Relaxed structures from a DFT study of As on N's site next to interstitial Ga in GaN (P63mc)

They can include metastable forms, forms that only their symmetry keeps from distorting, and reference structures, such as a clean host or a free molecule. Many lattices were held, and may come from another functional. Learned potentials proposed many of the starting structures, and made any amorphous part.

A supercell with the defect (1 As, 79 Ga and 77 N atoms, charge +1), relaxed in r2SCAN:
157
Lattice="11.1438 -2.7574 5.1846 -1.592 -8.2721 10.3692 6.3679 -5.5148 -10.3692" pbc="T T T"
Ga 6.376 -7.382 -7.782
N 12.675 -7.363 -5.843
N 6.36 -7.34 -5.835
N 9.529 -7.347 -5.809
N 4.732 -4.594 -5.776
Ga 6.374 -9.185 -5.196
Ga 4.772 -6.436 -5.164
Ga 7.93 -6.44 -5.15
Ga 11.113 -6.436 -5.173
N 6.376 -9.194 -3.243
N 9.576 -9.184 -3.241
N 12.741 -9.191 -3.23
N 15.937 -9.165 -3.222
N 4.782 -6.44 -3.22
N 7.935 -6.444 -3.207
N 11.087 -6.425 -3.235
N 14.174 -6.418 -3.24
N 3.174 -3.699 -3.235
N 6.308 -3.644 -3.088
Ga 4.802 -10.115 -2.582
Ga 7.977 -10.085 -2.634
Ga 11.156 -10.116 -2.594
Ga 14.333 -10.117 -2.593
Ga 6.358 -7.367 -2.571
Ga 9.524 -7.351 -2.588
Ga 12.641 -7.361 -2.587
Ga 7.938 -4.597 -2.586
Ga 15.683 -7.355 -2.534
Ga 4.74 -4.621 -2.542
N 8.021 -9.981 -0.691
N 11.133 -4.592 -0.652
N 3.291 -1.966 -0.703
As 6.364 -12.867 -0.562
N 11.161 -10.112 -0.638
N 14.337 -10.105 -0.641
N 4.719 -10.034 -0.627
N 6.375 -7.378 -0.624
N 12.709 -7.356 -0.642
N 3.163 -7.313 -0.646
N 9.561 -7.313 -0.644
N 4.809 -4.655 -0.613
N 7.965 -4.602 -0.634
Ga 8.367 -11.729 -0.071
Ga 1.593 -1.384 -0.073
Ga 11.265 -11.953 0.004
Ga 14.37 -11.941 0.004
Ga 6.368 -9.212 0.01
Ga 12.749 -9.187 0.003
Ga 9.611 -9.116 0.006
Ga 4.789 -6.475 0.016
Ga 7.955 -6.434 0.003
Ga 11.139 -6.418 -0.002
Ga 14.277 -6.433 0.012
Ga 3.232 -3.773 0.014
Ga 6.38 -3.69 0
Ga 9.547 -3.675 -0.006
Ga 4.472 -11.781 0.156
Ga 7.142 -13.32 1.693
N 8.424 -11.844 1.828
N 1.717 -1.386 1.824
N 3.094 -9.087 1.948
N 1.554 -6.409 1.947
N 11.143 -6.442 1.941
N 9.555 -3.67 1.948
N 9.545 -14.705 1.95
N 11.3 -11.945 1.952
N 14.384 -11.942 1.953
N 6.368 -9.246 1.967
N 9.576 -9.17 1.952
N 12.748 -9.185 1.951
N 4.806 -6.492 1.96
N 7.966 -6.439 1.955
N 3.259 -3.814 1.956
N 6.387 -3.69 1.953
N 4.321 -11.695 2.065
Ga 11.132 -4.609 2.547
Ga 9.777 -12.875 2.647
Ga 12.829 -12.875 2.613
Ga 8.002 -10.124 2.592
Ga 11.164 -10.109 2.584
Ga 14.331 -10.107 2.591
Ga 6.4 -7.386 2.595
Ga 12.725 -7.354 2.594
Ga 3.15 -7.286 2.586
Ga 9.557 -7.349 2.592
Ga 4.841 -4.67 2.602
Ga 1.583 -4.581 2.572
Ga 7.976 -4.601 2.597
Ga 3.294 -2.027 2.643
Ga 6.387 -1.857 2.579
Ga 4.665 -9.921 2.651
Ga 5.699 -12.507 3.071
N 1.596 -10.118 4.528
N 7.933 -10.136 4.537
N 11.128 -10.114 4.54
N 6.373 -7.367 4.542
N 9.511 -7.4 4.537
N 3.191 -7.331 4.53
N 12.726 -7.349 4.548
N 11.045 -4.707 4.491
N 1.599 -4.562 4.521
N 4.786 -4.602 4.546
N 7.957 -4.596 4.55
N 14.221 -15.616 4.555
N 9.535 -12.869 4.567
N 12.719 -12.862 4.563
N 4.75 -10.077 4.593
N 6.214 -12.796 4.857
Ga 1.613 -6.397 5.125
Ga 12.635 -14.704 5.184
Ga 7.934 -11.946 5.214
Ga 11.13 -11.936 5.206
Ga 14.276 -11.878 5.19
Ga 3.15 -9.154 5.185
Ga 6.364 -9.191 5.206
Ga 9.525 -9.222 5.181
Ga 12.711 -9.183 5.181
Ga 11.085 -6.516 5.185
Ga 4.794 -6.436 5.177
Ga 7.954 -6.435 5.18
Ga 3.197 -3.682 5.188
Ga 6.366 -3.681 5.188
Ga 9.544 -3.668 5.189
Ga 4.613 -11.857 5.395
N 11.11 -11.936 7.148
N 3.183 -9.184 7.126
N 6.361 -9.191 7.15
N 9.527 -9.202 7.133
N 11.112 -6.459 7.128
N 1.645 -6.404 7.067
N 4.808 -6.429 7.119
N 7.965 -6.428 7.127
N 7.939 -11.949 7.155
Ga 0.03 -7.365 7.475
Ga 1.613 -10.135 7.734
Ga 3.222 -7.348 7.726
Ga 9.525 -12.866 7.774
Ga 12.703 -12.856 7.764
Ga 4.769 -10.069 7.832
Ga 7.945 -10.117 7.782
Ga 11.123 -10.1 7.772
Ga 6.387 -7.351 7.774
Ga 9.537 -7.365 7.766
N 7.96 -10.117 9.725
N 11.148 -10.1 9.733
N 3.355 -7.381 9.66
N 6.445 -7.363 9.72
N 9.572 -7.344 9.711
N 4.802 -10.109 9.769
Ga 11.138 -11.968 10.308
Ga 9.533 -9.175 10.328
Ga 3.205 -9.201 10.353
Ga 6.392 -9.188 10.384
N 11.152 -12.001 12.252
N 6.384 -9.193 12.333
N 9.537 -9.181 12.277
Ga 7.97 -10.114 12.971
